Relaxed structures from a DFT study of an O vacancy in a stack of amorphous Al2O3 between TaN(001) electrodes with 4.8 more O per nm²

They can include metastable forms and reference structures, such as a clean host or a free molecule. Learned potentials proposed many of the starting structures, and made any amorphous part.

A periodic cell (Al74N65O122Ta65), relaxed in HSE06:
326
Lattice="11.2093 0 0 0 11.2093 0 0.498 0.6534 28.3626" pbc="T T T"
N 0.632 0.169 0.11
Ta 2.831 0.622 0.129
N 2.337 2.766 0.124
N 6.631 3.669 0.128
N 10.796 4.541 0.07
N 3.867 5.362 0.093
N 8.268 6.148 0.084
N 5.539 7.972 0.062
Ta 7.716 8.333 0.094
Ta 0.954 9.143 0.121
Ta 5.261 10.194 0.113
N 9.145 1.925 0.158
N 3.1 9.675 0.172
N 7.407 10.56 0.2
Ta 9.66 10.939 0.234
N 5.923 5.841 2.035
Ta 1.282 7.238 2.02
Ta 4.877 0.936 2.137
N 0.271 2.356 2.122
N 4.548 3.182 2.12
N 1.664 5.038 2.059
Ta 0.324 0.25 2.199
N 7.038 1.554 2.239
Ta 3.785 5.263 2.243
N 10.355 6.653 2.223
N 3.535 7.447 2.176
Ta 5.797 7.943 2.194
Ta 10.056 8.872 2.153
N 2.645 0.647 2.277
Ta 9.283 1.905 2.328
Ta 2.388 2.919 2.324
Ta 6.568 3.84 2.283
N 8.722 4.058 2.288
Ta 10.89 4.382 2.29
Ta 8.128 6.177 2.303
N 7.968 8.398 2.336
Ta 2.964 9.511 2.347
N 5.101 9.967 2.313
N 0.885 9.395 2.411
Ta 7.253 10.517 2.363
N 9.413 10.947 2.448
Ta 1.87 4.91 4.247
Ta 11.158 2.306 4.315
Ta 6.19 5.778 4.258
N 1.34 7.015 4.266
N 0.643 0.174 4.444
Ta 2.736 0.812 4.384
N 4.861 1.023 4.447
Ta 4.262 3.146 4.367
N 6.461 3.547 4.427
N 10.807 4.535 4.445
Ta 3.399 7.603 4.398
N 9.996 8.871 4.429
N 3.203 9.841 4.44
Ta 6.972 1.353 4.452
N 8.994 2.042 4.472
N 2.047 2.816 4.52
N 4.008 5.398 4.456
N 8.358 6.367 4.472
N 5.569 7.904 4.476
Ta 7.689 8.403 4.457
Ta 5.403 10.101 4.456
N 7.618 10.509 4.473
Ta 8.563 4.208 4.605
Ta 1.042 9.195 4.593
Ta 9.688 11.106 4.591
Ta 10.479 6.739 4.663
N 4.478 3.093 6.549
N 1.831 5.105 6.471
Ta 2.919 9.578 6.527
N 2.631 0.634 6.644
N 7.077 1.573 6.581
Ta 9.269 1.741 6.625
N 0.116 2.418 6.597
Ta 6.648 3.785 6.589
N 6.011 5.841 6.586
Ta 8.15 6.069 6.642
Ta 1.206 7.175 6.569
N 3.465 7.457 6.621
Ta 10.085 8.655 6.611
Ta 7.22 10.543 6.574
Ta 0.356 0.24 6.657
Ta 2.232 2.94 6.682
N 8.854 3.947 6.7
Ta 11.032 4.527 6.662
Ta 3.899 5.16 6.677
N 7.863 8.353 6.703
N 5.055 10.084 6.671
N 9.42 10.749 6.676
Ta 4.926 1.01 6.772
N 10.287 6.53 6.849
Ta 5.657 8.005 6.78
N 0.864 9.352 6.852
Ta 6.802 1.446 8.742
Ta 1.771 4.785 8.717
N 1.385 7.011 8.738
N 3.005 9.614 8.711
N 7.338 10.528 8.705
Ta 9.689 11.057 8.747
N 9.102 1.878 8.751
N 2.252 2.708 8.85
Ta 4.476 3.188 8.77
N 6.541 3.628 8.827
Ta 8.617 4.037 8.842
N 10.814 4.446 8.765
N 4.05 5.341 8.798
N 8.141 6.192 8.842
N 9.953 8.8 8.786
Ta 2.479 0.67 8.912
N 4.68 0.911 8.934
Ta 3.607 7.523 8.881
Ta 5.207 9.889 8.878
N 0.498 11.339 8.88
Ta 11.311 2.332 8.952
Ta 10.476 6.689 9.009
Ta 7.705 8.406 8.989
N 5.709 7.746 9.076
Ta 0.88 9.045 9.107
Ta 6.096 5.647 9.381
O 8.77 3.918 10.727
O 3.368 7.33 10.7
O 2.75 0.67 10.834
O 6.611 1.302 10.758
O 11.287 2.275 10.806
O 4.214 2.928 10.79
O 8.008 8.77 10.806
Al 4.699 0.999 10.943
O 1.78 4.817 10.859
O 10.556 6.383 10.868
O 0.848 9.185 10.9
O 4.947 10.242 10.894
O 9.686 11.145 10.864
O 6.143 5.318 11.165
Al 2.878 3.682 11.729
Al 8.896 9.862 11.816
Al 10.634 1.071 11.876
Al 0.649 5.807 11.854
Al 7.708 1.558 12.107
Al 9.567 3.913 12.258
Al 3.243 6.773 12.325
Al 4.235 9.589 12.373
O 9.356 2.147 12.585
Al 2.448 0.718 12.719
O 4.42 0.948 12.728
Al 6.681 4.626 12.735
O 1.499 7.172 12.67
Al 0.924 9.079 12.688
O 3.451 5.051 12.806
O 10.186 9.2 12.815
O 2.577 9.964 12.766
O 7.956 11.103 12.797
O 2.142 2.568 12.872
O 6.622 2.799 12.863
O 11.16 4.493 12.929
O 4.456 7.869 12.915
O 0.576 0.316 12.99
O 8.405 4.907 13.141
O 7.062 7.192 13.208
Al 5.44 1.881 13.843
Al 5.905 8.25 13.914
Al 8.393 6.464 14.002
O 5.141 9.912 13.96
O 5.719 4.915 14.197
Al 0.703 3.586 14.335
Al 3.949 4.553 14.471
O 9.994 7.096 14.473
Al 9.964 8.983 14.584
O 0.616 9.242 14.649
Al 7.994 11.004 14.585
O 8.021 9.166 14.653
O 2.656 0.418 14.757
O 6.64 0.988 14.842
O 4.261 2.756 14.794
Al 0.494 11.463 14.883
O 9.801 11.085 15.008
O 0.775 2.014 15.058
O 2.245 4.115 15.157
Al 3.891 10.383 15.172
Al 2.617 2.172 15.454
O 10.618 4.234 15.58
Al 6.021 5.979 15.586
O 3.946 6.055 15.588
O 7.796 6.149 15.598
O 5.723 7.797 15.628
Al 10.735 5.995 15.675
O 1.219 6.518 15.819
O 3.13 8.867 15.798
Al 1.471 8.303 15.894
Al 7.855 8.926 16.42
Al 6.321 0.704 16.589
Al 2.552 5.304 16.634
Al 4.218 7.726 16.648
O 9.704 9.061 16.557
O 7.71 10.735 16.608
O 4.792 11.015 16.587
O 0.487 11.121 16.708
Al 9.841 11.056 16.932
Al 9.746 3.455 17.003
O 8.13 4.06 17.119
O 2.567 1.904 17.223
O 9.9 6.364 17.174
O 9.728 1.709 17.283
O 6.083 5.467 17.274
O 3.965 4.241 17.362
O 6.261 2.063 17.549
Al 8.056 5.924 17.462
O 7.527 7.738 17.629
O 0.927 8.383 17.588
Al 6.525 3.71 17.838
O 1.536 4.316 17.781
Al 10.414 7.927 17.767
Al 1.719 0.454 17.927
O 3.166 6.781 17.884
O 4.849 8.814 18.009
Al 4.121 10.501 18.266
Al 2.975 3.252 18.425
O 10.206 3.919 18.707
Al 4.652 5.364 18.675
Al 6.284 8.123 18.836
O 9.641 10.915 18.784
Al 1.873 7.568 18.9
Al 10.068 1.449 19.024
Al 0.513 4.707 19.091
O 0.627 1.281 19.246
O 8.074 5.53 19.274
O 0.564 6.428 19.346
O 9.88 8.236 19.339
O 5.834 4.16 19.404
O 5.589 6.714 19.547
O 7.238 9.334 19.623
O 3.302 4.665 19.714
O 5.035 11.143 19.673
O 3.1 2.016 19.881
Al 9.001 9.693 20.011
Al 9.021 4.278 20.172
O 9.246 2.31 20.37
O 1.608 8.394 20.44
Al 6.6 5.506 20.506
Al 1.467 2.093 20.58
O 0.95 3.797 20.558
Al 11.041 7.668 20.616
Al 6.425 10.511 20.733
Al 4.36 1.16 21.007
O 8.158 10.984 21.056
O 10.07 5.327 21.29
O 7.607 4.264 21.369
Al 3.663 4.377 21.39
O 10.004 9.051 21.481
Al 8.708 1.278 21.704
O 4.965 5.529 21.707
O 5.906 0.66 21.832
O 7.686 6.852 21.829
O 5.878 9.151 21.86
Al 0.602 4.916 22.009
O 3.52 11.061 21.999
O 4.221 2.806 22.075
O 0.579 6.849 22.087
O 1.373 1.431 22.184
Al 1.76 8.186 22.346
O 10.141 0.605 22.55
O 2.362 4.958 22.549
Al 9.076 6.106 22.599
O 3.533 8.149 22.62
O 1.076 9.849 22.667
Al 6.871 8.014 22.843
Al 4.461 9.738 22.806
Al 10.523 10.08 22.757
O 7.696 2.068 22.925
O 11.149 3.561 23.002
Al 7.434 3.799 23.032
Al 4.375 6.598 22.963
Al 2.1 11.225 23.032
Al 11.173 1.852 23.327
Al 6.489 0.793 23.512
O 8.764 4.736 23.706
Al 4.524 3.05 23.835
O 5.831 7.012 23.843
O 9.788 7.17 23.882
O 5.979 4.121 23.972
O 7.783 8.836 24.077
O 5.595 10.349 24.084
O 1.574 7.848 24.347
O 5.115 1.524 24.415
O 3.882 5.702 24.408
O 3.164 10.334 24.379
O 1.053 0.817 24.55
Al 2.296 4.92 24.539
O 10.327 9.788 24.502
O 9.958 2.309 24.642
O 2.87 3.179 24.566
Al 10.218 4.09 24.573
O 0.475 5.265 24.584
O 7.763 11.45 24.688
Al 11.324 6.956 24.768
Al 5.549 5.545 25.101
Al 9.217 8.431 25.107
Al 6.983 9.947 25.288
Al 4.494 11.315 25.338
Al 2.481 8.956 25.371
Al 8.854 1.317 25.548
Al 2.061 2.003 25.587
Al 11.286 10.789 25.592
O 9.544 4.552 26.247
O 10.543 7.582 26.247
O 2.257 5.351 26.348
O 3.286 1.041 26.388
O 5.02 4.188 26.366
O 6.502 6.357 26.369
O 3.788 8.379 26.356
O 8.17 9.135 26.444
O 1.341 9.887 26.375
O 7.737 2.192 26.535
O 0.848 2.838 26.47
O 5.732 10.678 26.472
O 10.07 11.629 26.497
Ta 9.336 4.623 28.019
Ta 4.945 3.85 28.134
Ta 2.229 5.53 28.131
N 5.367 1.76 28.228
Ta 6.681 6.556 28.187
N 1.767 7.619 28.158
Ta 3.845 8.181 28.244
Ta 7.396 2.132 28.349
Ta 0.534 3.003 28.318
Ta 10.874 7.512 28.324
N 10.407 9.506 28.342

A periodic cell (Al74N65O122Ta65), relaxed in HSE06:
326
Lattice="11.2093 0 0 0 11.2093 0 0.498 0.6534 28.3626" pbc="T T T"
N 0.657 0.159 0.101
Ta 2.837 0.626 0.121
N 9.13 1.962 0.126
N 2.339 2.781 0.136
N 6.584 3.656 0.147
N 10.796 4.517 0.079
N 3.924 5.34 0.099
N 5.614 7.959 0.113
Ta 7.83 8.276 0.066
N 9.947 8.853 0.068
N 3.131 9.659 0.141
Ta 5.245 10.214 0.112
Ta 0.991 9.131 0.163
N 7.407 10.536 0.227
Ta 9.674 11.055 0.234
Ta 8.285 6.289 2.004
Ta 4.858 0.957 2.119
N 0.269 2.355 2.12
N 4.545 3.174 2.141
N 1.665 5.004 2.098
N 6.035 5.869 2.121
Ta 1.248 7.23 2.092
Ta 0.351 0.243 2.207
N 8.685 4.08 2.246
N 3.516 7.424 2.158
Ta 10.116 8.845 2.196
N 2.64 0.631 2.263
N 7.027 1.516 2.25
Ta 9.258 1.898 2.308
Ta 2.401 2.895 2.327
Ta 6.569 3.815 2.333
Ta 10.814 4.362 2.276
Ta 3.839 5.268 2.274
N 10.409 6.646 2.268
Ta 5.778 7.985 2.266
N 7.956 8.43 2.312
Ta 2.978 9.496 2.3
N 5.098 10.009 2.327
N 0.908 9.387 2.435
Ta 7.252 10.487 2.363
N 9.421 10.908 2.408
Ta 11.154 2.299 4.319
Ta 1.933 4.92 4.277
Ta 6.172 5.731 4.319
N 8.295 6.343 4.338
N 1.333 6.99 4.317
Ta 2.704 0.799 4.378
N 4.842 1.035 4.443
Ta 4.237 3.135 4.402
N 6.446 3.495 4.448
N 10.817 4.524 4.428
Ta 3.428 7.603 4.394
Ta 7.673 8.356 4.438
N 10.008 8.859 4.429
N 3.202 9.842 4.432
N 0.624 0.148 4.453
Ta 6.982 1.309 4.469
N 8.979 2.06 4.463
N 2.02 2.818 4.516
N 4.037 5.402 4.487
N 5.571 7.904 4.525
Ta 5.391 10.127 4.485
N 7.625 10.452 4.465
Ta 9.67 11.106 4.526
Ta 8.537 4.233 4.558
Ta 10.425 6.709 4.65
Ta 1.063 9.172 4.62
N 1.818 5.105 6.482
Ta 2.906 9.584 6.545
N 2.634 0.631 6.647
N 7.069 1.58 6.591
Ta 9.245 1.749 6.616
N 11.317 2.402 6.598
N 4.475 3.093 6.562
Ta 6.623 3.813 6.558
N 6.013 5.859 6.629
Ta 8.181 6.111 6.63
Ta 1.198 7.182 6.568
N 3.452 7.461 6.627
Ta 10.065 8.649 6.597
Ta 7.222 10.54 6.562
N 9.428 10.754 6.63
Ta 0.352 0.246 6.657
Ta 2.228 2.934 6.678
N 8.825 3.948 6.673
Ta 11.023 4.5 6.65
Ta 3.9 5.173 6.701
N 7.848 8.36 6.708
N 5.047 10.081 6.679
Ta 4.932 1.01 6.775
Ta 5.64 8.005 6.823
N 10.311 6.513 6.862
N 0.841 9.348 6.851
Ta 6.805 1.44 8.741
N 9.1 1.895 8.75
Ta 1.756 4.789 8.718
N 1.368 7.015 8.74
N 2.994 9.621 8.73
N 7.348 10.543 8.705
Ta 9.682 11.065 8.728
N 2.236 2.708 8.849
Ta 4.464 3.197 8.773
N 6.549 3.638 8.792
N 10.802 4.443 8.755
N 4.036 5.348 8.823
N 8.141 6.195 8.837
N 9.941 8.799 8.776
Ta 2.474 0.669 8.914
N 4.68 0.921 8.934
Ta 8.633 4.048 8.85
Ta 3.602 7.528 8.893
Ta 5.206 9.892 8.886
N 0.495 11.342 8.88
Ta 11.295 2.325 8.954
Ta 10.452 6.695 9.025
Ta 7.688 8.418 8.993
N 5.7 7.751 9.116
Ta 0.87 9.048 9.104
Ta 6.088 5.654 9.381
O 8.779 3.936 10.723
O 3.347 7.344 10.715
O 2.747 0.676 10.836
O 6.608 1.314 10.757
O 11.278 2.277 10.806
O 4.208 2.933 10.793
O 8.004 8.775 10.811
Al 4.694 1.002 10.945
O 1.766 4.814 10.859
O 10.55 6.377 10.875
O 0.83 9.188 10.898
O 4.946 10.252 10.903
O 9.676 11.152 10.858
O 6.148 5.308 11.163
Al 2.87 3.684 11.729
Al 8.893 9.867 11.813
Al 10.627 1.07 11.874
Al 0.648 5.809 11.863
Al 7.703 1.554 12.11
Al 9.564 3.916 12.265
Al 3.236 6.781 12.335
Al 4.23 9.59 12.375
O 9.348 2.151 12.581
Al 2.445 0.721 12.72
O 4.416 0.954 12.731
Al 6.676 4.621 12.736
O 1.489 7.177 12.679
Al 0.917 9.086 12.686
O 3.438 5.056 12.806
O 10.18 9.207 12.817
O 2.571 9.967 12.763
O 7.952 11.104 12.8
O 2.139 2.569 12.871
O 6.62 2.798 12.867
O 11.156 4.494 12.935
O 4.453 7.872 12.923
O 0.571 0.318 12.989
O 8.399 4.91 13.138
O 7.064 7.206 13.205
Al 5.436 1.882 13.848
Al 5.905 8.257 13.917
Al 8.387 6.468 14
O 5.137 9.917 13.962
O 5.712 4.92 14.191
Al 0.695 3.589 14.344
Al 3.943 4.556 14.469
O 9.988 7.1 14.473
Al 9.96 8.987 14.584
O 0.611 9.248 14.65
Al 7.991 11.007 14.588
O 8.017 9.172 14.661
O 2.652 0.42 14.757
O 6.638 0.991 14.846
O 4.257 2.76 14.795
Al 0.492 11.463 14.883
O 9.798 11.089 15.01
O 0.77 2.015 15.058
O 2.24 4.115 15.159
Al 3.889 10.386 15.174
Al 2.613 2.175 15.454
O 10.614 4.237 15.582
Al 6.014 5.98 15.585
O 3.941 6.053 15.588
O 7.79 6.145 15.595
O 5.715 7.795 15.626
Al 10.73 5.999 15.674
O 1.214 6.52 15.818
O 3.127 8.869 15.798
Al 1.468 8.305 15.891
Al 7.86 8.937 16.429
Al 6.32 0.707 16.594
Al 2.552 5.304 16.635
Al 4.215 7.729 16.648
O 9.705 9.066 16.561
O 7.71 10.743 16.615
O 4.79 11.018 16.588
O 0.487 11.124 16.709
Al 9.843 11.061 16.933
Al 9.741 3.457 17.005
O 8.126 4.06 17.121
O 2.565 1.907 17.224
O 9.895 6.367 17.172
O 9.729 1.712 17.285
O 6.08 5.47 17.274
O 3.966 4.242 17.365
Al 8.05 5.927 17.459
O 6.255 2.066 17.553
O 7.522 7.74 17.625
O 0.927 8.386 17.587
Al 6.52 3.713 17.839
O 1.536 4.318 17.782
Al 10.416 7.926 17.768
Al 1.719 0.456 17.928
O 3.166 6.781 17.883
O 4.845 8.817 18.01
Al 4.119 10.503 18.267
Al 2.975 3.253 18.426
O 10.206 3.922 18.705
Al 4.65 5.368 18.677
Al 6.282 8.127 18.834
O 9.645 10.918 18.785
Al 1.873 7.569 18.897
Al 10.07 1.452 19.025
Al 0.513 4.709 19.092
O 0.629 1.284 19.249
O 8.074 5.534 19.271
O 0.563 6.431 19.34
O 9.878 8.236 19.339
O 5.833 4.165 19.406
O 5.588 6.719 19.547
O 7.24 9.341 19.616
O 3.3 4.67 19.716
O 5.033 11.146 19.673
O 3.103 2.019 19.883
Al 9.004 9.696 20.009
Al 9.021 4.28 20.167
O 9.246 2.314 20.368
O 1.609 8.396 20.435
Al 6.602 5.512 20.505
Al 1.47 2.095 20.583
O 0.952 3.797 20.557
Al 11.043 7.671 20.615
Al 6.427 10.516 20.728
Al 4.363 1.164 21.009
O 8.161 10.986 21.055
O 10.074 5.327 21.283
O 7.61 4.269 21.367
Al 3.664 4.379 21.392
O 10.012 9.056 21.478
Al 8.712 1.28 21.702
O 4.968 5.531 21.706
O 5.911 0.667 21.827
O 7.682 6.85 21.818
O 5.88 9.155 21.851
Al 0.608 4.916 22.007
O 3.527 11.066 22.006
O 4.221 2.809 22.08
O 0.587 6.848 22.081
O 1.381 1.434 22.189
Al 1.766 8.188 22.338
O 10.148 0.609 22.542
O 2.365 4.96 22.55
Al 9.073 6.1 22.585
O 3.539 8.153 22.612
O 1.084 9.851 22.663
Al 6.873 8.016 22.832
Al 4.469 9.739 22.803
Al 10.531 10.084 22.754
O 7.7 2.072 22.921
O 11.152 3.561 23
Al 7.435 3.802 23.029
Al 4.378 6.602 22.958
Al 2.105 11.225 23.036
Al 11.179 1.851 23.326
Al 6.494 0.797 23.507
O 8.767 4.736 23.699
Al 4.525 3.055 23.84
O 5.833 7.02 23.837
O 9.795 7.169 23.856
O 5.982 4.126 23.971
O 7.792 8.842 24.055
O 5.604 10.352 24.079
O 1.583 7.846 24.334
O 5.121 1.527 24.413
O 3.883 5.709 24.405
O 3.173 10.326 24.386
O 10.338 9.792 24.497
O 1.059 0.81 24.554
O 9.967 2.303 24.639
O 2.871 3.191 24.575
Al 10.221 4.087 24.567
Al 2.299 4.932 24.553
O 0.482 5.261 24.593
Al 11.329 6.955 24.748
O 7.771 11.454 24.677
Al 5.544 5.548 25.097
Al 9.225 8.425 25.084
Al 7.003 9.95 25.28
Al 4.506 11.317 25.335
Al 2.472 8.956 25.366
Al 8.861 1.314 25.544
Al 2.066 2.002 25.584
Al 11.294 10.774 25.607
O 9.545 4.525 26.231
O 10.552 7.588 26.216
O 3.292 1.04 26.381
O 4.995 4.164 26.35
O 2.273 5.423 26.364
O 6.442 6.352 26.384
O 3.774 8.339 26.355
O 8.199 9.139 26.416
O 1.345 9.864 26.39
O 7.737 2.173 26.539
O 0.86 2.839 26.474
O 5.741 10.668 26.468
O 10.077 11.627 26.505
Ta 9.298 4.656 27.996
Ta 4.923 3.832 28.115
Ta 2.314 5.65 28.143
N 8.705 6.743 28.116
N 5.375 1.771 28.208
Ta 6.682 6.521 28.212
Ta 3.919 8.163 28.207
Ta 0.53 2.938 28.323
Ta 10.679 7.368 28.302
N 1.76 7.647 28.304
Ta 7.417 2.098 28.357
